Relaxed structures from a DFT study of Cd on Nb's site in Nb (Im-3m)

They can include metastable forms and reference structures, such as a clean host or a free molecule. Learned potentials proposed many of the starting structures, and made any amorphous part.

A periodic cell (CdNb215), relaxed in r2SCAN:
216
Lattice="-9.9131 9.9131 9.9131 9.9131 -9.9131 9.9131 9.9131 9.9131 -9.9131" pbc="T T T"
Nb 8.215 8.215 -8.215
Nb 6.589 6.589 -6.589
Nb 9.913 6.607 -6.607
Nb 6.607 9.913 -6.607
Nb 4.957 4.957 -4.957
Nb 8.265 4.956 -4.956
Nb 11.561 4.956 -4.956
Nb 4.956 8.265 -4.956
Nb 8.266 8.266 -4.963
Nb 4.956 11.561 -4.956
Nb 3.324 3.324 -3.324
Nb 6.611 3.301 -3.301
Nb 9.913 3.302 -3.302
Nb 13.215 3.301 -3.301
Nb 3.301 6.611 -3.301
Nb 6.612 6.612 -3.302
Nb 9.913 6.608 -3.302
Nb 3.302 9.913 -3.302
Nb 6.608 9.913 -3.302
Nb 3.301 13.215 -3.301
Nb 1.698 1.698 -1.698
Nb 8.258 1.653 -1.653
Nb 11.569 1.653 -1.653
Nb 8.262 4.957 -1.651
Nb 11.565 4.957 -1.651
Nb 1.653 8.258 -1.653
Nb 4.957 8.262 -1.651
Nb 8.26 8.26 -1.655
Nb 1.653 11.569 -1.653
Nb 4.957 11.565 -1.651
Nb 4.951 1.647 -1.647
Nb 14.876 1.647 -1.647
Nb 1.647 4.951 -1.647
Nb 4.957 4.957 -1.648
Nb 1.647 14.876 -1.647
Cd 0 0 0
Nb 3.296 0 0
Nb 6.627 0 0
Nb 9.913 0 0
Nb 13.199 0 0
Nb 16.53 0 0
Nb 0 3.296 0
Nb 3.306 3.306 0
Nb 6.611 3.305 0
Nb 9.913 3.306 0
Nb 13.216 3.305 0
Nb 0 6.627 0
Nb 3.305 6.611 0
Nb 6.611 6.611 0
Nb 9.913 6.608 0
Nb 0 9.913 0
Nb 3.306 9.913 0
Nb 6.608 9.913 0
Nb 0 13.199 0
Nb 3.305 13.216 0
Nb 0 16.53 0
Nb 4.951 -1.647 1.647
Nb 14.876 -1.647 1.647
Nb 4.951 1.647 1.647
Nb 14.876 1.647 1.647
Nb -1.647 4.951 1.647
Nb 1.647 4.951 1.647
Nb 4.957 4.957 1.648
Nb -1.647 14.876 1.647
Nb 1.647 14.876 1.647
Nb 1.698 -1.698 1.698
Nb 8.258 -1.653 1.653
Nb 11.569 -1.653 1.653
Nb -1.698 1.698 1.698
Nb 1.698 1.698 1.698
Nb 8.258 1.653 1.653
Nb 11.569 1.653 1.653
Nb 8.262 4.957 1.651
Nb 11.565 4.957 1.651
Nb -1.653 8.258 1.653
Nb 1.653 8.258 1.653
Nb 4.957 8.262 1.651
Nb 8.26 8.26 1.655
Nb -1.653 11.569 1.653
Nb 1.653 11.569 1.653
Nb 4.957 11.565 1.651
Nb 3.324 -3.324 3.324
Nb 6.611 -3.301 3.301
Nb 9.913 -3.302 3.302
Nb 13.215 -3.301 3.301
Nb 0 0 3.296
Nb 3.306 0 3.306
Nb 6.611 0 3.305
Nb 9.913 0 3.306
Nb 13.216 0 3.305
Nb -3.324 3.324 3.324
Nb 0 3.306 3.306
Nb 3.324 3.324 3.324
Nb 6.611 3.301 3.301
Nb 9.913 3.302 3.302
Nb 13.215 3.301 3.301
Nb -3.301 6.611 3.301
Nb 0 6.611 3.305
Nb 3.301 6.611 3.301
Nb 6.612 6.612 3.302
Nb 9.913 6.608 3.302
Nb -3.302 9.913 3.302
Nb 0 9.913 3.306
Nb 3.302 9.913 3.302
Nb 6.608 9.913 3.302
Nb -3.301 13.215 3.301
Nb 0 13.216 3.305
Nb 3.301 13.215 3.301
Nb 4.957 -4.957 4.957
Nb 8.265 -4.956 4.956
Nb 11.561 -4.956 4.956
Nb 8.262 -1.651 4.957
Nb 11.565 -1.651 4.957
Nb 1.647 -1.647 4.951
Nb 4.957 -1.648 4.957
Nb -1.647 1.647 4.951
Nb 1.647 1.647 4.951
Nb 4.957 1.648 4.957
Nb 8.262 1.651 4.957
Nb 11.565 1.651 4.957
Nb -4.957 4.957 4.957
Nb -1.648 4.957 4.957
Nb 1.648 4.957 4.957
Nb 4.957 4.957 4.957
Nb 8.265 4.956 4.956
Nb 11.561 4.956 4.956
Nb -4.956 8.265 4.956
Nb -1.651 8.262 4.957
Nb 1.651 8.262 4.957
Nb 4.956 8.265 4.956
Nb 8.266 8.266 4.963
Nb -4.956 11.561 4.956
Nb -1.651 11.565 4.957
Nb 1.651 11.565 4.957
Nb 4.956 11.561 4.956
Nb 6.589 -6.589 6.589
Nb 9.913 -6.607 6.607
Nb 3.301 -3.301 6.611
Nb 6.612 -3.302 6.612
Nb 9.913 -3.302 6.608
Nb 0 0 6.627
Nb 3.305 0 6.611
Nb 6.611 0 6.611
Nb 9.913 0 6.608
Nb -3.301 3.301 6.611
Nb 0 3.305 6.611
Nb 3.301 3.301 6.611
Nb 6.612 3.302 6.612
Nb 9.913 3.302 6.608
Nb -6.589 6.589 6.589
Nb -3.302 6.612 6.612
Nb 0 6.611 6.611
Nb 3.302 6.612 6.612
Nb 6.589 6.589 6.589
Nb 9.913 6.607 6.607
Nb -6.607 9.913 6.607
Nb -3.302 9.913 6.608
Nb 0 9.913 6.608
Nb 3.302 9.913 6.608
Nb 6.607 9.913 6.607
Nb 8.215 -8.215 8.215
Nb -8.215 8.215 8.215
Nb 8.215 8.215 8.215
Nb 4.956 -4.956 8.265
Nb 8.266 -4.963 8.266
Nb 1.653 -1.653 8.258
Nb 4.957 -1.651 8.262
Nb 8.26 -1.655 8.26
Nb -1.653 1.653 8.258
Nb 1.653 1.653 8.258
Nb 4.957 1.651 8.262
Nb 8.26 1.655 8.26
Nb -4.956 4.956 8.265
Nb -1.651 4.957 8.262
Nb 1.651 4.957 8.262
Nb 4.956 4.956 8.265
Nb 8.266 4.963 8.266
Nb -4.963 8.266 8.266
Nb -1.655 8.26 8.26
Nb 1.655 8.26 8.26
Nb 4.963 8.266 8.266
Nb 6.607 -6.607 9.913
Nb 3.302 -3.302 9.913
Nb 6.608 -3.302 9.913
Nb 0 0 9.913
Nb 3.306 0 9.913
Nb 6.608 0 9.913
Nb -3.302 3.302 9.913
Nb 0 3.306 9.913
Nb 3.302 3.302 9.913
Nb 6.608 3.302 9.913
Nb -6.607 6.607 9.913
Nb -3.302 6.608 9.913
Nb 0 6.608 9.913
Nb 3.302 6.608 9.913
Nb 6.607 6.607 9.913
Nb 4.956 -4.956 11.561
Nb 1.653 -1.653 11.569
Nb 4.957 -1.651 11.565
Nb -1.653 1.653 11.569
Nb 1.653 1.653 11.569
Nb 4.957 1.651 11.565
Nb -4.956 4.956 11.561
Nb -1.651 4.957 11.565
Nb 1.651 4.957 11.565
Nb 4.956 4.956 11.561
Nb 3.301 -3.301 13.215
Nb 0 0 13.199
Nb 3.305 0 13.216
Nb -3.301 3.301 13.215
Nb 0 3.305 13.216
Nb 3.301 3.301 13.215
Nb 1.647 -1.647 14.876
Nb -1.647 1.647 14.876
Nb 1.647 1.647 14.876
Nb 0 0 16.53
